Relaxed structures from a DFT study of an interstitial O2 molecule in amorphous Ga-Zn oxide (Ga:Zn = 1:1)

They can include metastable forms and reference structures, such as a clean host or a free molecule. Learned potentials proposed many of the starting structures, and made any amorphous part.

A periodic cell (Ga36O92Zn36, net moment 2 μB), relaxed in r2SCAN:
164
Lattice="12.613 0 0 0 12.613 0 0 0 12.613" pbc="T T T"
O 4.521 8.72 0.021
O 11.959 10.645 0.038
O 10.396 0.649 0.127
O 2.556 10.48 0.235
Zn 6.118 6.973 0.333
O 12.594 7.477 0.498
O 8.667 10.931 0.639
O 6.481 1.176 0.778
Zn 6.75 3.102 0.842
O 0.862 3.157 1.047
O 6.986 8.647 1.015
Zn 9.038 5.291 1.085
O 3.863 0.146 1.202
O 11.075 5.164 1.217
Zn 9.417 1.853 1.339
Zn 3.877 2.136 1.302
O 8.505 3.506 1.331
Zn 8.947 8.745 1.301
Zn 0.194 1.38 1.435
Ga 3.432 9.253 1.475
Ga 4.401 5.29 1.659
Ga 11.962 11.055 1.825
O 5.184 3.597 1.926
O 0.759 12.25 1.854
Ga 5.615 12.563 1.907
O 5.756 6.418 2.201
Ga 0.418 7.923 2.215
O 11.195 2.108 2.316
O 2.768 5.299 2.346
O 8.739 6.763 2.357
O 2.245 8.199 2.436
Ga 8.76 11.509 2.408
Ga 1.851 3.779 2.474
Ga 11.428 3.901 2.497
Zn 2.534 12.073 2.451
O 8.687 0.766 2.846
O 12.328 9.538 2.824
Zn 6.576 9.555 2.835
O 4.605 9.683 2.838
O 6.822 11.49 2.759
O 10.631 11.743 2.83
O 2.734 2.208 2.901
O 8.778 9.666 3.026
Ga 7.137 6.769 3.367
O 5.226 0.961 3.519
O 0.371 4.184 3.481
Zn 10.359 6.439 3.473
O 12.267 6.834 3.514
Zn 10.525 0.849 3.703
Zn 5.866 3.761 3.736
O 10.233 4.43 3.862
Zn 7.145 0.857 4.027
O 2.778 11.231 4.115
O 0.409 1.501 4.287
Zn 2.443 7.741 4.329
Ga 3.799 1.794 4.398
O 6.934 8.314 4.396
O 6.906 5.332 4.501
Zn 8.491 4.096 4.611
Ga 4.179 10.188 4.594
Ga 0.474 5.613 4.659
Ga 8.893 8.971 4.748
Ga 12.237 9.959 4.661
O 7.227 2.691 4.76
O 9.507 7.223 5.013
O 4.449 3.435 5.075
O 0.495 2.326 5.174
O 2.154 6.036 5.151
O 10.532 9.832 5.264
O 0.001 11.652 5.258
O 0.841 8.765 5.363
O 10.399 1.643 5.501
Zn 1.845 12.057 5.626
O 2.801 1.054 5.668
Zn 10.839 3.552 5.654
O 3.541 8.727 5.663
O 5.543 10.637 5.721
O 7.683 12.578 5.71
Zn 3.242 4.709 6.027
O 12.157 4.892 6.076
Zn 5.997 2.726 6.322
Zn 6.365 5.704 6.35
Zn 6.51 8.95 6.382
O 8.301 9.679 6.43
Zn 11.791 0.179 6.547
Ga 8.996 0.92 6.516
O 9.255 4.546 6.493
Ga 9.272 6.415 6.626
Ga 1.961 9.262 6.69
Ga 6.159 12.089 6.652
O 5.316 1.103 6.938
Ga 9.902 10.419 6.898
O 7.601 6.961 7.133
O 4.531 5.803 7.185
O 2.151 10.951 7.297
O 10.056 12.2 7.342
Zn 2.292 1.726 7.394
O 2.365 3.662 7.391
O 6.525 4.118 7.517
Zn 4.046 7.636 7.549
O 0.439 1.092 7.551
Ga 11.953 5.323 7.829
O 10.749 6.737 7.761
O 8.543 1.797 8.033
Zn 8.372 3.718 8.088
O 5.616 8.616 8.127
O 2.255 8.191 8.15
O 11.031 9.802 8.194
O 6.008 11.871 8.512
O 11.274 3.828 8.669
Ga 5.079 4.711 8.702
O 3.094 0.576 8.799
Ga 4.914 0.87 8.78
O 0.82 5.803 8.806
Zn 12.363 2.144 8.924
Ga 10.729 8.164 8.948
Ga 1.993 4.319 9.027
Zn 7.073 7.471 8.97
Ga 2.36 11.534 9.05
O 4.79 2.858 9.167
Zn 5.514 10.197 9.305
Zn 9.236 0.605 9.364
Ga 1.174 7.508 9.483
O 9.009 7.87 9.629
Zn 11.658 11.213 9.552
O 6.228 5.825 9.719
O 11.156 0.737 9.802
O 3.463 5.074 9.853
O 1.224 2.97 9.995
O 8.751 4.255 9.954
O 12.197 8.232 10.083
O 0.89 11.242 10.114
O 3.717 10.707 10.183
Ga 10.562 4.195 10.357
O 9.955 10.925 10.478
O 6.782 9.378 10.655
O 5.059 0.818 10.809
Zn 8.724 9.484 10.767
Ga 7.229 4.802 10.868
O 2.332 7.548 10.908
O 8.199 0.287 10.98
Ga 4.66 2.698 10.981
O 11.004 5.839 11.085
Zn 9.364 6.844 11.329
Zn 3.103 9.226 11.286
Ga 11.528 1.369 11.491
Ga 2.962 5.895 11.474
O 11.376 3.163 11.585
O 6.243 3.444 11.592
Ga 6.591 0.332 11.756
Ga 1.391 3.027 11.853
O 1.311 5.062 11.884
O 0.661 1.063 12.034
Zn 11.726 8.854 11.973
Zn 3.908 11.836 11.968
Ga 9.495 11.872 11.973
Zn 0.957 11.627 12.079
O 3.287 2.829 12.173
O 7.799 5.989 12.19
O 9.8 8.48 12.241
Ga 6.157 9.655 12.357
Ga 12.264 5.737 12.485
O 4.455 5.856 12.512
O 5.776 11.418 12.53

A periodic cell (Ga36O92Zn36, net moment 2 μB), relaxed in HSE06:
164
Lattice="12.613 0 0 0 12.613 0 0 0 12.613" pbc="T T T"
O 4.512 8.729 0.024
O 10.396 0.651 0.12
O 11.965 10.625 0.058
Zn 6.138 6.957 0.337
O 2.553 10.481 0.252
O 12.591 7.466 0.508
O 8.662 10.933 0.635
O 6.452 1.177 0.773
Zn 6.746 3.098 0.835
O 0.875 3.147 1.039
O 6.975 8.646 1.008
Zn 9.04 5.28 1.089
O 3.868 0.137 1.217
O 11.08 5.151 1.216
Zn 9.42 1.853 1.341
Zn 3.883 2.131 1.305
O 8.5 3.498 1.32
Zn 8.93 8.743 1.297
Zn 0.184 1.38 1.424
Ga 3.432 9.243 1.482
Ga 4.404 5.292 1.648
Ga 11.962 11.052 1.837
O 5.188 3.607 1.924
O 0.746 12.254 1.867
Ga 5.612 12.575 1.923
O 5.761 6.409 2.199
Ga 0.418 7.923 2.218
O 11.196 2.111 2.322
O 2.771 5.298 2.322
O 8.735 6.754 2.361
O 2.239 8.199 2.439
Ga 8.752 11.505 2.401
Zn 2.521 12.056 2.443
Ga 1.851 3.787 2.461
Ga 11.423 3.901 2.502
O 6.814 11.489 2.749
O 8.676 0.757 2.835
O 12.337 9.539 2.832
Zn 6.571 9.555 2.83
O 4.599 9.666 2.846
O 10.619 11.74 2.821
O 2.745 2.231 2.902
O 8.777 9.668 3.024
Ga 7.135 6.77 3.367
O 5.228 0.971 3.525
O 0.372 4.192 3.465
Zn 10.356 6.434 3.481
O 12.267 6.834 3.512
Zn 10.504 0.847 3.692
Zn 5.852 3.771 3.742
O 10.227 4.426 3.861
Zn 7.151 0.869 4.036
O 2.795 11.231 4.113
O 0.444 1.54 4.31
Zn 2.442 7.74 4.338
Ga 3.797 1.8 4.396
O 6.939 8.314 4.386
O 6.897 5.342 4.504
Zn 8.478 4.113 4.62
Ga 4.184 10.183 4.595
Ga 0.472 5.612 4.651
Ga 8.898 8.97 4.739
Ga 12.25 9.954 4.667
O 7.218 2.704 4.753
O 9.505 7.225 5.014
O 4.444 3.435 5.078
O 2.155 6.022 5.131
O 0.524 2.359 5.172
O 0.018 11.646 5.25
O 10.546 9.813 5.26
O 0.849 8.765 5.374
O 10.398 1.643 5.494
Zn 1.867 12.04 5.631
O 2.805 1.052 5.663
Zn 10.825 3.563 5.656
O 3.543 8.731 5.666
O 5.538 10.649 5.721
O 7.675 12.598 5.725
Zn 3.24 4.712 6.042
O 12.155 4.901 6.07
Zn 5.989 2.726 6.316
Zn 6.372 5.702 6.363
Zn 6.519 8.975 6.379
O 8.314 9.684 6.41
Zn 11.809 0.18 6.529
Ga 9.015 0.905 6.521
O 9.251 4.555 6.492
Ga 9.279 6.421 6.625
Ga 1.969 9.255 6.697
Ga 6.152 12.098 6.656
Ga 9.915 10.411 6.883
O 5.316 1.106 6.951
O 7.612 6.958 7.134
O 4.535 5.801 7.196
O 2.153 10.939 7.308
O 10.078 12.186 7.311
Zn 2.289 1.722 7.392
O 2.365 3.663 7.404
O 6.521 4.111 7.519
O 0.436 1.099 7.55
Zn 4.052 7.634 7.561
Ga 11.959 5.329 7.821
O 10.753 6.74 7.757
O 8.562 1.796 8.025
Zn 8.367 3.715 8.084
O 2.253 8.178 8.148
O 5.623 8.619 8.12
O 11.017 9.799 8.197
O 5.998 11.871 8.509
O 11.282 3.842 8.667
Ga 5.08 4.708 8.706
O 3.095 0.569 8.8
Ga 4.909 0.867 8.784
O 0.822 5.801 8.802
Zn 12.361 2.146 8.924
Ga 10.733 8.163 8.944
Ga 1.993 4.318 9.035
Zn 7.074 7.468 8.963
Ga 2.356 11.534 9.055
O 4.788 2.863 9.172
Zn 5.513 10.197 9.306
Zn 9.218 0.652 9.398
Ga 1.173 7.501 9.481
Zn 11.641 11.226 9.542
O 9.017 7.873 9.625
O 6.236 5.815 9.715
O 11.142 0.75 9.805
O 3.46 5.075 9.857
O 1.217 2.978 10.005
O 8.756 4.251 9.95
O 12.198 8.225 10.075
O 0.88 11.249 10.107
O 3.706 10.701 10.186
Ga 10.566 4.202 10.35
O 9.952 10.93 10.492
O 6.781 9.38 10.658
O 5.07 0.824 10.799
Zn 8.727 9.482 10.767
Ga 7.237 4.797 10.862
O 2.329 7.545 10.903
O 8.192 0.295 11
Ga 4.67 2.694 10.98
O 11.007 5.833 11.095
Zn 9.37 6.847 11.319
Zn 3.094 9.224 11.298
Ga 11.524 1.375 11.488
Ga 2.96 5.897 11.473
O 11.357 3.16 11.576
O 6.246 3.449 11.586
Ga 6.58 0.327 11.762
Ga 1.407 3.022 11.853
O 1.316 5.061 11.893
O 0.65 1.059 12.031
Zn 11.72 8.839 11.98
Zn 3.909 11.815 11.987
Ga 9.491 11.877 11.978
Zn 0.933 11.617 12.071
O 3.296 2.815 12.168
O 7.811 5.98 12.181
O 9.795 8.475 12.242
Ga 6.148 9.651 12.353
Ga 12.266 5.73 12.49
O 4.452 5.867 12.51
O 5.776 11.413 12.518

A periodic cell (Ga36O92Zn36, charge -1, net moment 1 μB), relaxed in r2SCAN:
164
Lattice="12.613 0 0 0 12.613 0 0 0 12.613" pbc="T T T"
O 4.552 8.725 0.001
O 10.39 0.679 0.135
O 2.536 10.42 0.147
Zn 6.042 6.987 0.337
O 12.55 7.403 0.514
O 8.575 10.956 0.599
O 6.344 1.198 0.819
Zn 6.738 3.104 0.827
O 6.979 8.627 1.038
O 0.809 3.11 1.067
Zn 9.062 5.233 1.084
O 3.821 0.089 1.198
Zn 3.93 2.086 1.263
O 11.089 5.066 1.265
Zn 8.942 8.656 1.323
Zn 0.16 1.305 1.401
Zn 9.431 1.832 1.426
O 8.484 3.465 1.372
Ga 3.41 9.254 1.432
Ga 4.352 5.266 1.676
Ga 11.938 10.981 1.701
O 0.75 12.166 1.779
O 5.166 3.586 1.918
Ga 5.555 12.503 1.929
O 5.716 6.401 2.208
Ga 0.427 7.846 2.216
O 11.227 2.016 2.388
O 2.723 5.177 2.369
O 8.758 6.719 2.357
O 2.257 8.134 2.363
Ga 8.73 11.456 2.384
Ga 1.842 3.634 2.506
Zn 2.479 12.23 2.53
Ga 11.485 3.813 2.551
O 12.256 9.463 2.715
O 10.619 11.655 2.732
O 2.729 2.045 2.845
O 4.55 9.657 2.844
O 6.796 11.44 2.755
O 8.7 0.692 2.875
Zn 6.53 9.509 2.863
O 8.801 9.626 3.016
Ga 7.131 6.723 3.344
Zn 10.391 6.361 3.487
O 12.319 6.702 3.498
O 5.209 0.91 3.551
O 0.406 3.964 3.61
Zn 10.605 0.692 3.718
Zn 5.855 3.713 3.72
O 10.245 4.371 3.864
Zn 7.139 0.812 4.021
O 2.901 11.402 4.164
Zn 2.46 7.747 4.294
Ga 3.766 1.734 4.414
O 6.962 8.266 4.373
O 6.915 5.283 4.474
Ga 12.256 10.073 4.51
Zn 8.496 4.024 4.587
Ga 4.141 10.168 4.616
O 7.206 2.647 4.741
Ga 0.519 5.499 4.683
Ga 8.964 8.918 4.724
O 4.428 3.398 5.044
O 9.56 7.17 5.033
O 1.092 9.092 5.038
O 12.54 11.851 4.962
O 2.198 6.017 5.1
O 10.637 9.756 5.274
O 10.385 1.603 5.456
O 2.512 1.21 5.557
Zn 1.78 12.08 5.603
Zn 10.849 3.474 5.668
O 3.562 8.69 5.687
O 5.55 10.598 5.713
O 7.661 12.562 5.726
Zn 3.266 4.708 6.015
O 12.225 4.69 6.081
Zn 5.971 2.677 6.301
Zn 6.352 5.654 6.317
Zn 11.822 0.274 6.41
Zn 6.562 8.929 6.356
O 8.351 9.662 6.356
Ga 9.014 0.861 6.515
O 9.22 4.47 6.462
Ga 9.231 6.337 6.628
O 0.04 7.096 6.609
Ga 6.119 12.077 6.63
Ga 1.859 9.205 6.699
O 5.188 1.06 6.844
Ga 9.945 10.386 6.873
O 7.566 6.939 7.084
O 4.546 5.812 7.183
O 1.969 10.949 7.245
O 10.139 12.168 7.252
Zn 2.221 1.773 7.359
O 2.459 3.691 7.43
O 0.121 8.164 7.385
O 0.359 1.234 7.467
O 6.509 4.069 7.491
Zn 4.129 7.688 7.489
Ga 12.005 5.408 7.753
O 8.541 1.729 8.031
O 10.521 6.552 7.956
Zn 8.361 3.658 8.08
O 5.699 8.647 8.129
O 2.446 8.308 8.242
O 10.861 9.8 8.323
O 5.983 11.912 8.498
O 3.036 0.551 8.714
Ga 4.848 0.868 8.741
O 11.3 3.896 8.651
Ga 5.069 4.691 8.681
Zn 12.309 2.201 8.904
O 0.842 5.793 8.865
Zn 7.101 7.449 8.945
Ga 10.719 8.095 8.964
Ga 2.309 11.506 8.993
O 4.808 2.817 9.142
Ga 1.985 4.312 9.054
Zn 5.52 10.218 9.306
Zn 9.188 0.556 9.409
Ga 1.177 7.555 9.401
Zn 11.581 11.253 9.57
O 6.235 5.8 9.692
O 8.96 7.897 9.672
O 11.126 0.778 9.783
O 8.728 4.199 9.947
O 3.489 4.986 9.913
O 1.231 2.934 9.99
O 12.178 8.188 10.115
O 3.688 10.704 10.127
O 0.836 11.255 10.063
Ga 10.555 4.234 10.309
O 9.788 11.128 10.415
O 6.786 9.466 10.674
Zn 8.74 9.546 10.747
O 4.957 0.808 10.811
Ga 7.219 4.78 10.861
O 2.299 7.527 10.893
Ga 4.6 2.713 10.956
O 8.113 0.472 11.058
O 10.918 5.835 11.16
Zn 3.139 9.181 11.219
Zn 9.296 6.876 11.362
Ga 11.503 1.394 11.469
O 11.391 3.194 11.544
Ga 2.912 5.884 11.473
O 6.196 3.439 11.586
Ga 6.486 0.381 11.782
Ga 1.358 3.005 11.857
O 1.282 5.021 11.899
O 0.631 1.047 12.015
Zn 11.74 8.776 11.964
Zn 0.958 11.598 12.025
Zn 3.863 11.807 11.951
Ga 9.373 11.981 11.987
O 3.254 2.816 12.181
O 7.765 5.953 12.213
O 9.78 8.522 12.242
Ga 6.197 9.686 12.385
Ga 12.227 5.668 12.501
O 4.387 5.867 12.543
O 11.935 10.614 12.531
O 5.737 11.431 12.55

A periodic cell (Ga36O92Zn36, charge -1, net moment 1 μB), relaxed in HSE06:
164
Lattice="12.613 0 0 0 12.613 0 0 0 12.613" pbc="T T T"
O 4.545 8.733 0.006
O 10.388 0.678 0.125
O 2.536 10.424 0.165
Zn 6.063 6.972 0.341
O 12.549 7.396 0.525
O 8.577 10.957 0.601
O 6.32 1.2 0.812
Zn 6.731 3.102 0.821
O 6.969 8.63 1.03
O 0.822 3.106 1.058
Zn 9.066 5.226 1.087
O 3.829 0.081 1.212
Zn 3.932 2.084 1.266
O 8.481 3.46 1.348
O 11.095 5.059 1.266
Zn 8.928 8.658 1.317
Zn 0.162 1.31 1.401
Zn 9.431 1.834 1.416
Ga 3.413 9.244 1.44
Ga 4.357 5.268 1.666
Ga 11.94 10.982 1.721
O 0.738 12.173 1.801
O 5.171 3.596 1.919
Ga 5.556 12.516 1.943
O 5.724 6.393 2.207
Ga 0.427 7.849 2.221
O 2.726 5.181 2.34
O 11.224 2.025 2.38
O 8.754 6.713 2.359
O 2.252 8.139 2.367
Ga 8.727 11.454 2.381
Ga 1.841 3.649 2.495
Zn 2.476 12.195 2.52
Ga 11.479 3.816 2.556
O 12.265 9.465 2.728
O 6.791 11.442 2.748
O 10.611 11.658 2.732
O 2.736 2.075 2.844
O 8.689 0.689 2.862
Zn 6.527 9.512 2.857
O 4.547 9.64 2.853
O 8.801 9.629 3.014
Ga 7.132 6.724 3.345
Zn 10.388 6.356 3.494
O 12.319 6.703 3.499
O 5.21 0.919 3.554
O 0.405 3.97 3.598
Zn 10.58 0.707 3.7
Zn 5.844 3.725 3.727
O 10.239 4.366 3.864
Zn 7.144 0.823 4.03
O 2.911 11.386 4.158
Zn 2.465 7.74 4.303
Ga 3.761 1.745 4.404
O 6.966 8.268 4.363
O 6.909 5.293 4.478
Ga 12.267 10.059 4.524
Zn 8.486 4.039 4.603
Ga 4.146 10.16 4.62
O 7.199 2.658 4.735
Ga 0.519 5.497 4.676
Ga 8.965 8.917 4.715
O 4.423 3.398 5.046
O 9.554 7.172 5.031
O 12.56 11.825 4.98
O 2.204 5.996 5.073
O 1.1 9.081 5.053
O 10.645 9.738 5.272
O 10.377 1.604 5.449
O 2.532 1.192 5.554
Zn 1.8 12.062 5.6
Zn 10.848 3.481 5.665
O 3.567 8.69 5.692
O 5.546 10.611 5.716
O 7.651 12.581 5.741
Zn 3.264 4.711 6.028
O 12.224 4.702 6.077
Zn 5.963 2.679 6.294
Zn 6.358 5.652 6.33
O 8.359 9.669 6.338
Zn 11.828 0.285 6.388
Zn 6.569 8.953 6.354
Ga 9.025 0.85 6.521
O 9.223 4.477 6.464
Ga 9.236 6.341 6.626
O 0.061 7.109 6.621
Ga 6.111 12.086 6.636
Ga 1.868 9.202 6.707
O 5.192 1.066 6.861
Ga 9.954 10.38 6.86
O 7.576 6.936 7.083
O 4.551 5.808 7.192
O 10.155 12.157 7.221
Zn 2.211 1.774 7.346
O 1.985 10.938 7.257
O 0.344 1.266 7.447
O 2.452 3.693 7.439
O 0.091 8.168 7.368
O 6.507 4.062 7.495
Zn 4.128 7.685 7.5
Ga 12.004 5.405 7.752
O 10.532 6.56 7.94
O 8.56 1.727 8.029
Zn 8.359 3.654 8.079
O 5.703 8.646 8.121
O 2.428 8.282 8.234
O 10.84 9.805 8.327
O 5.969 11.912 8.497
O 3.031 0.549 8.713
Ga 4.838 0.869 8.743
O 11.301 3.905 8.655
Ga 5.07 4.689 8.685
Zn 12.307 2.204 8.907
O 0.839 5.79 8.863
Zn 7.104 7.445 8.937
Ga 10.729 8.098 8.952
Ga 2.309 11.507 8.999
O 4.802 2.823 9.147
Ga 1.985 4.312 9.06
Zn 5.519 10.216 9.305
Zn 9.177 0.589 9.438
Ga 1.179 7.542 9.413
Zn 11.567 11.265 9.555
O 6.242 5.791 9.689
O 8.971 7.897 9.663
O 11.119 0.785 9.788
O 8.733 4.2 9.946
O 3.484 4.994 9.912
O 1.226 2.942 9.999
O 12.18 8.184 10.108
O 3.679 10.697 10.131
O 0.828 11.264 10.056
Ga 10.557 4.237 10.311
O 9.785 11.133 10.427
O 6.785 9.466 10.676
Zn 8.742 9.543 10.739
O 4.965 0.813 10.804
Ga 7.226 4.777 10.857
O 2.301 7.524 10.895
Ga 4.61 2.708 10.956
O 8.108 0.473 11.077
O 10.922 5.826 11.171
Zn 3.131 9.182 11.236
Zn 9.305 6.879 11.346
Ga 11.504 1.395 11.471
O 11.38 3.188 11.537
Ga 2.915 5.883 11.475
O 6.2 3.444 11.579
Ga 6.478 0.377 11.784
Ga 1.371 3.004 11.858
O 1.287 5.021 11.905
O 0.625 1.042 12.017
Zn 11.734 8.764 11.97
Zn 0.934 11.588 12.019
Zn 3.869 11.791 11.967
Ga 9.371 11.98 11.992
O 3.263 2.806 12.175
O 7.777 5.949 12.202
O 9.775 8.518 12.24
Ga 6.188 9.683 12.379
Ga 12.232 5.664 12.508
O 4.39 5.875 12.54
O 5.741 11.428 12.54
O 11.943 10.596 12.558

A periodic cell (Ga36O92Zn36, charge -2), relaxed in r2SCAN:
164
Lattice="12.613 0 0 0 12.613 0 0 0 12.613" pbc="T T T"
O 10.475 0.671 0.094
O 2.665 10.442 0.152
Zn 6.062 7.011 0.344
O 0.048 7.411 0.479
O 8.717 10.982 0.602
O 6.564 1.173 0.738
Zn 6.792 3.116 0.808
O 7.048 8.684 0.928
O 0.914 3.119 1.066
O 8.608 3.428 1.073
O 3.977 0.163 1.163
O 11.185 5.085 1.243
Zn 9.004 8.821 1.223
Zn 3.999 2.163 1.273
Zn 9.096 5.199 1.327
Zn 0.184 1.331 1.381
Zn 9.522 1.821 1.396
Ga 3.504 9.237 1.397
Ga 4.383 5.298 1.722
O 0.894 12.208 1.692
Ga 12.096 10.985 1.759
O 5.265 3.631 1.947
Ga 5.702 12.582 1.911
O 5.714 6.482 2.212
Ga 0.518 7.813 2.2
O 8.757 6.81 2.331
O 11.29 2.053 2.38
O 2.319 8.198 2.429
Ga 8.865 11.536 2.368
Ga 1.879 3.616 2.542
O 2.77 5.158 2.463
Zn 2.611 12.292 2.498
Ga 11.484 3.857 2.583
Zn 6.634 9.591 2.718
O 4.678 9.786 2.688
O 6.923 11.516 2.725
O 10.755 11.72 2.685
O 12.339 9.422 2.758
O 8.824 0.755 2.904
O 2.813 2.046 2.86
O 8.915 9.708 2.951
Ga 7.147 6.808 3.358
O 5.321 0.994 3.53
Zn 10.371 6.47 3.507
O 12.355 6.713 3.509
O 10.15 4.535 3.645
O 0.428 3.892 3.671
Zn 10.69 0.758 3.795
Zn 6.035 3.9 3.759
Zn 7.251 0.967 4.012
O 2.999 11.351 4.079
O 6.996 8.412 4.283
Ga 3.9 1.84 4.418
O 6.893 5.457 4.543
Zn 2.396 7.844 4.462
Ga 12.216 9.938 4.543
Ga 4.283 10.132 4.507
Ga 0.51 5.467 4.677
Ga 8.905 9.09 4.685
O 0.345 11.689 4.718
O 7.331 2.791 4.759
Zn 9.017 3.72 4.942
O 4.507 3.508 5.023
O 9.581 7.373 5.001
O 11.964 0.07 5.157
O 2.111 6.079 5.197
O 10.593 9.946 5.305
O 10.197 1.998 5.431
O 3.874 8.574 5.411
O 0.919 8.981 5.394
O 2.604 1.29 5.546
Zn 2.138 12.085 5.611
O 7.723 0.113 5.71
O 5.552 10.719 5.689
Zn 11.902 2.734 6.014
Zn 3.333 4.813 5.993
O 12.225 4.653 6.088
O 8.238 9.941 6.199
Zn 6.089 2.812 6.299
Zn 6.334 5.825 6.34
Zn 6.537 9.014 6.343
Ga 9.068 1.012 6.539
O 9.227 4.693 6.622
Ga 9.196 6.505 6.552
Ga 6.185 12.18 6.561
O 5.253 1.189 6.804
Ga 9.865 10.439 6.953
O 7.559 7.163 7.077
Ga 1.166 9.668 7.078
O 4.494 5.962 7.197
Zn 12 12.487 7.15
O 0.238 1.61 7.285
Zn 3.896 7.906 7.279
O 2.367 11.064 7.262
Zn 2.296 1.857 7.352
O 2.414 3.774 7.364
O 10.007 12.248 7.434
O 6.494 4.224 7.515
O 10.785 6.784 7.618
O 12.255 10.609 7.639
Ga 11.854 5.297 7.746
O 8.521 1.864 8.051
Zn 8.373 3.794 8.121
O 2.041 8.381 8.082
O 5.546 8.686 8.076
O 6.015 11.999 8.424
O 9.838 9.471 8.471
O 3.09 0.695 8.74
Ga 4.936 0.982 8.692
O 11.212 3.908 8.733
Ga 5.044 4.819 8.675
O 0.736 5.838 8.764
Zn 12.372 2.315 9.014
Ga 1.981 4.418 8.991
Zn 6.988 7.512 8.967
Ga 10.505 7.886 9.043
O 4.783 2.925 9.13
Ga 2.517 11.593 9.052
Zn 5.585 10.284 9.181
Zn 9.325 0.6 9.297
Ga 1.101 7.545 9.419
Zn 11.888 10.705 9.592
O 11.205 0.931 9.736
O 6.185 5.867 9.749
O 3.441 5.148 9.839
O 8.857 7.473 9.8
O 12.106 8.392 9.924
O 1.308 3.015 9.963
O 8.711 4.228 10.033
O 3.845 10.749 10.141
O 1.087 11.224 10.148
Zn 8.855 9.559 10.327
Ga 10.511 4.263 10.423
O 6.908 9.472 10.493
O 10.218 10.956 10.513
O 5.137 0.855 10.742
O 2.267 7.587 10.85
O 8.275 0.206 10.904
Ga 4.678 2.707 10.943
Ga 7.203 4.859 10.9
O 10.985 5.917 11.126
Zn 3.157 9.236 11.186
Ga 11.554 1.434 11.449
Ga 2.926 5.944 11.46
O 11.475 3.247 11.575
O 6.207 3.486 11.591
Zn 9.26 6.824 11.591
Ga 6.669 0.338 11.697
Ga 1.433 3.026 11.85
O 1.325 5.042 11.87
Ga 9.594 11.868 11.941
O 0.696 1.111 11.976
Zn 11.753 8.785 11.99
Zn 4.001 11.81 11.975
Zn 1.073 11.655 12.089
O 3.321 2.808 12.157
O 9.851 8.529 12.179
Ga 6.28 9.659 12.211
O 7.691 5.947 12.319
O 5.871 11.411 12.439
Ga 12.274 5.665 12.487
O 4.621 8.704 12.507
O 4.346 5.892 12.581
O 12.132 10.56 12.604
